Relaxed structures from a DFT study of an interstitial N2 molecule in amorphous InGaZnO4 of low density (5.24 g/cm³)

They can include metastable forms and reference structures, such as a clean host or a free molecule. Learned potentials proposed many of the starting structures, and made any amorphous part.

A periodic cell (Ga24In24N2O96Zn24), relaxed in r2SCAN:
170
Lattice="13.4749 0 0 0 13.4749 0 0 0 13.4749" pbc="T T T"
O 8.32 3.595 0.063
In 7.087 5.429 0.16
O 9.429 12.227 0.167
O 2.829 5.496 0.292
N 4.564 10.318 0.344
O 10.87 1.357 0.44
O 5.544 7.206 0.404
Zn 12.079 5.884 0.515
O 1.309 8.828 0.513
O 13.329 0.137 0.741
Zn 10.494 8.82 0.901
O 2.841 0.476 1.048
O 11.664 4.003 0.952
In 1.418 6.874 1.126
N 4.481 11.047 1.155
O 10.738 6.971 1.28
O 8.727 9.446 1.339
Zn 0.283 10.153 1.414
In 9.684 2.846 1.488
O 1.47 3.72 1.734
Ga 1.259 13.143 1.777
Zn 8.92 12.829 1.933
Zn 11.786 0.646 2.001
O 7.699 5.937 2.019
O 12.048 9.471 1.986
O 13.221 6.229 2.249
Zn 5.1 6.904 2.22
O 1.453 11.391 2.227
O 7.257 11.732 2.309
O 5.225 4.95 2.417
Zn 9.544 5.937 2.427
O 9.189 1.087 2.547
O 2.943 6.803 2.542
In 13.091 3.924 2.594
In 3.237 4.462 2.693
Ga 3.403 0.926 2.837
Ga 8.338 10.292 2.878
O 9.581 4.047 3.156
O 12.085 2.087 3.304
In 11.854 7.616 3.302
O 12.487 12.753 3.272
O 1.764 0.301 3.446
O 9.672 11.523 3.421
O 3.667 2.579 3.509
In 7.044 4.624 3.503
O 4.906 0.155 3.579
In 11.721 10.882 3.592
Ga 6.199 12.357 3.651
O 6.788 2.664 3.844
O 10.145 6.73 4.041
O 5.015 7.49 4.092
Zn 8.272 1.539 4.167
Ga 3.205 7.085 4.333
In 1.387 11.844 4.35
O 8.037 9.277 4.392
O 5.531 10.802 4.394
O 0.162 10.16 4.473
Zn 5.194 2.019 4.583
O 13.013 4.259 4.629
O 11.061 9.244 4.55
O 2.867 5.292 4.726
In 10.892 3.324 4.766
O 7.471 13.145 4.912
In 12.436 0.489 4.998
O 7.708 5.639 5.209
O 12.967 7.277 5.164
In 6.18 8.759 5.183
Zn 9.236 12.157 5.298
O 2.285 8.242 5.357
Ga 9.556 9.19 5.535
O 9.322 2.262 5.564
Ga 0.501 8.746 5.561
Ga 9.461 6.15 5.695
Ga 12.588 5.628 5.849
O 2.856 11.719 5.835
Ga 4.556 11.16 5.894
O 10.771 13.087 5.912
O 0.464 12.894 5.962
O 10.859 5.014 6.065
O 12.138 2.099 6.258
Zn 0.284 3.103 6.321
Ga 3.146 4.52 6.34
O 5.467 1.419 6.454
O 4.971 4.281 6.517
Ga 6.739 0.101 6.593
O 9.675 7.763 6.612
O 4.648 9.454 6.569
O 9.313 10.668 6.622
O 2.241 2.908 6.671
In 6.687 5.525 7.045
O 6.759 7.755 7.006
O 5.739 12.073 6.998
In 10.09 1.176 7.12
Zn 2.847 8.782 7.141
O 0.031 4.84 7.205
O 0.898 9.238 7.331
In 1.835 12.605 7.471
Ga 5.549 2.848 7.612
O 8.15 0.326 7.71
O 7.213 3.469 7.817
O 2.678 5.555 7.827
O 8.72 5.682 7.814
Zn 8.548 7.6 8.149
Zn 5.538 8.63 8.2
Ga 2.602 2.369 8.432
Zn 10.02 10.81 8.352
O 10.142 2.837 8.52
Ga 8.767 4.043 8.639
Ga 1.053 5.061 8.686
O 3.502 11.657 8.726
O 2.223 0.645 8.847
O 3.646 8.269 8.805
Ga 5.322 11.751 8.774
O 4.335 2.775 9.016
O 5.947 5.947 9.015
O 10.363 0.139 9.122
In 0.102 9.823 9.065
O 0.654 11.854 9.184
In 3.956 6.281 9.309
O 1.417 3.387 9.412
O 5.972 10.112 9.362
O 11.654 10.646 9.42
Zn 12.277 12.776 9.505
Ga 8.344 13.21 9.479
O 12.692 1.213 9.646
O 0.367 6.396 9.656
O 8.663 8.619 9.719
O 8.792 11.422 9.737
O 6.39 12.925 9.666
Ga 10.993 1.838 9.793
Ga 7.614 10.093 10.173
O 8.344 4.333 10.401
In 2.502 12.439 10.395
Zn 0.599 2.063 10.591
Zn 6.995 5.752 10.626
Zn 3.704 9.109 10.609
O 3.284 5.163 10.89
O 13.428 8.918 11.005
Zn 5.719 0.478 11.07
In 4.558 3.484 11.118
O 8.381 0.601 11.163
O 5.028 7.841 11.154
Ga 0.678 6.99 11.281
O 2.57 10.5 11.274
O 6.132 2.229 11.5
O 10.48 2.271 11.5
In 8.174 2.716 11.648
Zn 9.09 8.103 11.563
In 11.806 10.364 11.569
O 11.812 12.578 11.613
O 4.008 13.331 11.639
O 2.291 7.798 11.705
O 1.341 0.164 11.788
O 7.436 9.815 11.991
O 5.744 4.994 12.088
O 7.843 6.807 12.105
O 0.112 2.958 12.198
In 10.085 0.188 12.335
Ga 1.41 9.497 12.276
O 3.058 2.626 12.352
In 4.081 6.471 12.448
O 10.347 9.269 12.436
Zn 6.398 8.277 12.498
Ga 13.391 12.781 12.606
Ga 2.92 0.85 12.722
O 0.178 6.092 12.83
O 0.057 10.918 12.822
Zn 11.862 2.767 12.89
In 1.594 4.007 13.072
Zn 8.584 10.61 13.26

A periodic cell (Ga24In24N2O96Zn24), relaxed in HSE06:
170
Lattice="13.4749 0 0 0 13.4749 0 0 0 13.4749" pbc="T T T"
O 8.371 3.595 0.028
In 7.133 5.421 0.134
O 9.381 12.251 0.15
O 2.762 5.527 0.238
O 5.536 7.176 0.391
N 4.607 10.331 0.374
O 10.913 1.335 0.465
Zn 12.021 5.899 0.502
O 1.351 8.816 0.486
O 13.405 0.072 0.748
O 11.701 4 0.897
Zn 10.492 8.82 0.895
O 2.888 0.437 1.05
In 1.355 6.864 1.099
N 4.474 11.055 1.175
O 10.688 6.97 1.301
O 8.735 9.468 1.344
Zn 0.305 10.113 1.397
In 9.701 2.834 1.468
O 1.445 3.745 1.769
Ga 1.336 13.065 1.773
Zn 8.877 12.857 1.917
Zn 11.925 0.652 1.986
O 7.692 5.784 2.022
O 12.062 9.462 1.982
O 13.175 6.236 2.245
Zn 4.957 6.927 2.17
O 1.46 11.33 2.27
O 7.244 11.727 2.324
O 8.992 1.15 2.462
O 5.095 4.995 2.481
Zn 9.53 5.883 2.465
O 2.855 6.793 2.548
In 13.033 3.942 2.579
Ga 3.423 0.91 2.84
In 3.151 4.447 2.797
Ga 8.346 10.309 2.881
O 9.841 4.026 3.111
O 12.15 2.056 3.314
In 11.805 7.604 3.294
O 12.502 12.732 3.304
O 1.806 0.246 3.435
O 9.677 11.55 3.403
O 3.646 2.561 3.525
O 4.941 0.179 3.57
In 6.847 4.715 3.565
In 11.718 10.874 3.568
Ga 6.213 12.364 3.673
O 6.756 2.765 3.944
O 10.087 6.761 4.047
Zn 8.245 1.62 4.147
O 4.967 7.54 4.054
Ga 3.169 7.111 4.322
O 8.009 9.301 4.391
O 5.517 10.827 4.415
In 1.368 11.838 4.38
O 11.013 9.246 4.489
O 0.116 10.193 4.545
Zn 5.18 2.002 4.6
O 13.034 4.271 4.612
In 10.945 3.307 4.785
O 2.86 5.325 4.773
O 7.473 13.163 4.925
In 12.436 0.477 5.014
O 12.932 7.29 5.149
O 7.689 5.643 5.22
In 6.15 8.773 5.161
Zn 9.251 12.17 5.283
O 2.252 8.252 5.354
O 9.362 2.246 5.536
Ga 9.539 9.183 5.514
Ga 0.47 8.745 5.573
Ga 9.457 6.148 5.695
Ga 12.593 5.634 5.831
Ga 4.544 11.17 5.914
O 2.846 11.727 5.855
O 10.776 13.1 5.934
O 10.868 5.023 6.042
O 0.49 12.935 5.973
O 12.166 2.102 6.249
Zn 0.31 3.118 6.298
Ga 3.148 4.552 6.383
O 5.473 1.429 6.479
Ga 6.742 0.107 6.602
O 4.971 4.321 6.556
O 9.675 7.768 6.6
O 4.631 9.455 6.556
O 9.341 10.67 6.594
O 2.268 2.928 6.683
O 6.75 7.765 6.972
O 5.732 12.088 7.007
In 10.074 1.18 7.115
In 6.7 5.543 7.063
Zn 2.832 8.761 7.141
O 0.061 4.859 7.172
O 0.872 9.176 7.355
In 1.851 12.641 7.477
Ga 5.556 2.867 7.616
O 8.146 0.342 7.724
O 7.214 3.493 7.825
O 8.735 5.683 7.809
O 2.673 5.58 7.863
Zn 8.557 7.607 8.133
Zn 5.541 8.644 8.177
Zn 10.03 10.84 8.327
Ga 2.623 2.38 8.439
O 10.139 2.827 8.518
Ga 8.778 4.047 8.633
Ga 1.036 5.074 8.683
O 3.525 11.683 8.734
O 3.666 8.244 8.789
Ga 5.341 11.757 8.785
O 2.241 0.658 8.85
O 4.352 2.783 9.026
O 5.978 5.987 9.019
In 0.088 9.853 9.043
O 10.37 0.138 9.105
O 0.673 11.859 9.163
In 3.989 6.271 9.315
O 5.997 10.115 9.34
O 1.425 3.401 9.392
O 11.662 10.672 9.414
Zn 12.289 12.785 9.509
Ga 8.357 13.208 9.485
O 12.688 1.218 9.66
O 0.268 6.327 9.684
O 8.661 8.608 9.715
O 8.795 11.418 9.714
O 6.414 12.914 9.687
Ga 10.985 1.825 9.789
Ga 7.628 10.088 10.162
O 8.358 4.311 10.396
In 2.521 12.424 10.397
Zn 0.58 2.117 10.563
Zn 7.011 5.731 10.631
Zn 3.669 9.072 10.591
O 3.348 5.133 10.877
O 13.414 8.937 10.962
Zn 5.744 0.451 11.103
In 4.588 3.458 11.139
O 8.429 0.607 11.16
O 5.001 7.821 11.165
Ga 0.622 6.996 11.266
O 2.571 10.49 11.267
O 6.159 2.21 11.502
O 10.508 2.252 11.504
In 8.192 2.704 11.642
O 2.254 7.782 11.639
Zn 9.098 8.109 11.553
In 11.811 10.357 11.553
O 11.825 12.568 11.631
O 4.027 13.306 11.641
O 1.377 0.112 11.805
O 7.446 9.796 11.977
O 5.769 4.972 12.103
O 7.853 6.805 12.11
O 0.166 2.932 12.222
Ga 1.405 9.476 12.246
In 10.111 0.19 12.358
O 3.111 2.596 12.395
In 4.08 6.439 12.438
O 10.367 9.266 12.427
Zn 6.387 8.261 12.481
Ga 13.417 12.745 12.602
Ga 2.945 0.813 12.725
O 0.097 6.183 12.831
O 0.053 10.886 12.808
Zn 11.884 2.766 12.869
In 1.64 3.936 13.128
Zn 8.558 10.616 13.267
